Relaxed structures: amorphous Si50B44Li6 oxide

A learned potential made each cell by melting and quenching, and DFT then relaxed it at 0 K.

A cell of the glass, with its volume free (B16Li2O61Si18), relaxed in r2SCAN+rVV10:
97
Lattice="11.3602 0 0 0 11.3602 0 0 0 11.3602" pbc="T T T"
Si 2.983 10.511 0.122
O 6.281 0.709 0.159
B 9.65 9.994 0.216
B 1.073 6.415 0.444
O 10.938 2.766 0.521
Si 5.899 10.535 0.495
O 2.195 7.156 0.572
O 9.532 8.621 0.663
B 10.038 3.796 0.809
O 4.354 10.477 0.98
O 9.93 10.995 0.976
O 1.774 10.873 1.12
O 0.623 5.671 1.5
Li 10.795 1.054 1.618
O 6.876 9.991 1.635
O 9.635 3.902 2.097
O 9.099 6.551 2.204
Si 9.429 8.147 2.219
B 1.397 10.728 2.415
O 10.821 8.471 2.943
B 7.154 9.56 2.886
O 0.857 0.496 3.017
Si 9.414 5.207 3.043
Si 0.889 5.782 3.127
O 8.284 8.848 3.112
O 1.559 9.554 3.067
B 0.797 8.442 3.18
O 1.407 7.265 3.489
O 2.009 4.748 3.634
O 10.827 5.433 3.824
O 6.284 9.777 3.919
O 8.219 4.843 4.053
B 1.148 0.872 4.315
O 0.559 2.006 4.802
O 4.128 3.889 4.856
O 2.177 0.226 4.973
O 7.369 0.19 5.042
B 6.37 10.579 5.004
Si 2.745 4.692 5.079
B 7.122 1.516 5.209
O 5.808 1.921 5.293
O 8.145 2.436 5.265
Si 8.003 4.064 5.449
O 3.027 6.195 5.57
O 10.897 10.82 5.617
Si 5.235 3.321 5.876
O 6.499 4.338 6.002
O 5.498 10.446 6.025
O 1.8 3.912 6.143
O 3.768 8.361 6.106
B 2.357 0.32 6.339
Si 0.925 2.559 6.297
B 3.671 7.037 6.426
O 9.126 4.622 6.451
B 10.244 10.918 6.648
Si 4.318 9.708 6.835
O 1.759 1.355 7.029
O 3.115 10.78 7.015
O 10.972 2.878 7.168
O 4.503 3.064 7.28
O 4.222 6.541 7.58
Si 10.033 4.106 7.672
O 9.627 11.054 7.771
O 10.984 5.299 8.221
O 4.9 9.315 8.284
O 7.512 9.661 8.386
O 9.074 3.55 8.839
O 2.137 5.646 8.788
Si 4.478 3.067 8.891
Si 3.721 5.956 8.991
Si 8.609 10.669 8.997
Si 6.239 8.93 9.101
O 6.431 7.343 9.209
O 8.812 6.923 9.286
O 7.9 0.686 9.436
O 5.722 2.191 9.399
O 3.08 2.455 9.414
O 4.5 4.606 9.395
Si 0.7 5.313 9.407
B 7.574 6.55 9.436
O 7.238 5.239 9.878
B 2.48 1.464 10.109
O 0.752 3.874 10.117
Si 8.359 4.139 10.179
O 3.796 7.044 10.185
O 9.484 9.99 10.162
O 3.107 0.275 10.326
Si 6.902 1.594 10.325
Li 9.967 7.7 10.339
O 0.38 6.42 10.589
O 6.099 9.591 10.574
O 1.241 1.642 10.694
O 2.79 9.1 10.736
B 0.518 2.779 10.86
O 7.704 2.851 10.935
B 2.937 7.771 10.935
O 9.542 4.609 11.2

A cell of the glass, with its volume free (B17Li3O65Si19), relaxed in r2SCAN+rVV10:
104
Lattice="11.0291 0 0 0 11.0291 0 0 0 11.0291" pbc="T T T"
Si 1.489 4.79 0.242
O 1.291 1.054 0.324
O 3.131 7.322 0.331
B 7.171 2.35 0.381
O 7.602 9.116 0.493
O 7.831 3.545 0.564
Si 4.703 7.124 0.642
O 0.869 3.344 0.659
B 4.134 4.461 0.772
O 5.012 5.534 0.779
B 1.966 7.211 1.044
O 9.744 8.285 0.989
O 3.424 0.501 1.206
O 6.149 1.976 1.17
O 1.376 5.999 1.322
B 8.405 8.375 1.29
B 2.1 0.757 1.39
O 1.379 8.357 1.447
O 4.3 3.407 1.607
B 7.45 4.37 1.591
O 8.087 5.579 1.659
B 5.601 2.878 2.141
O 5.039 7.795 2.074
Si 10.923 8.56 2.054
O 10.893 10.167 2.329
O 6.451 4.036 2.459
O 7.967 7.769 2.45
O 1.628 0.745 2.685
B 8.051 6.431 2.719
B 0.848 10.723 3.096
Li 3.308 2.725 3.264
O 5.236 2.192 3.394
Li 4.722 4.976 3.394
O 10.787 7.604 3.355
O 7.536 1.565 3.624
O 2.832 4.578 3.606
Si 4.883 8.128 3.644
B 6.182 1.363 3.944
O 3.329 8.572 3.878
B 8.442 0.604 3.968
O 8.061 5.918 3.981
O 9.798 0.958 4.12
O 5.985 9.098 4.207
O 1.164 10.098 4.26
O 8.039 10.373 4.284
O 5.067 6.673 4.447
B 2.071 4.766 4.67
O 0.817 5.46 4.697
O 5.854 0.359 4.791
Si 0.164 6.928 4.779
Si 2.207 9.083 4.923
B 6.652 10.188 4.872
Si 8.368 6.121 5.546
O 1.285 7.872 5.498
Si 10.375 1.161 5.607
O 9.752 7.015 5.613
O 0.956 1.202 5.831
Li 8.823 9.352 5.762
O 2.484 4.191 5.892
Si 5.424 6.713 6.062
O 2.927 9.846 6.145
O 9.816 2.514 6.228
O 7.039 6.767 6.23
O 8.578 4.747 6.336
O 7 9.812 6.296
O 9.814 10.906 6.488
O 4.793 8.05 6.667
O 4.677 5.463 6.756
B 1.545 0.866 7.029
Si 9.464 3.733 7.209
Si 3.28 4.73 7.18
Si 3.924 9.251 7.273
O 2.721 1.41 7.401
O 10.816 4.467 7.697
Si 6.524 10.434 7.705
O 4.893 10.437 7.782
O 7.147 0.894 7.898
O 2.205 5.707 7.919
O 0.9 0.066 7.962
Si 10.354 10.723 8.034
O 3.721 3.577 8.233
O 10.957 7.019 8.248
O 8.591 3.097 8.422
Si 0.677 5.598 8.435
O 3.007 8.605 8.417
O 10.131 9.171 8.366
Si 3.035 2.219 8.77
B 0.049 8.256 8.772
Si 8.199 1.6 8.921
O 9.563 0.703 8.987
O 6.999 9.491 8.963
O 1.622 2.557 9.544
B 2.295 9.12 9.46
O 1.015 8.666 9.658
O 3.998 1.406 9.782
O 0.676 5.313 10.005
O 2.839 10.068 10.249
O 7.556 1.548 10.378
O 5.583 7.812 10.509
Si 6.408 9.224 10.453
Si 3.963 0.09 10.739
B 1.224 2.314 10.843
O 5.401 10.421 10.856
O 3.057 4.528 10.963
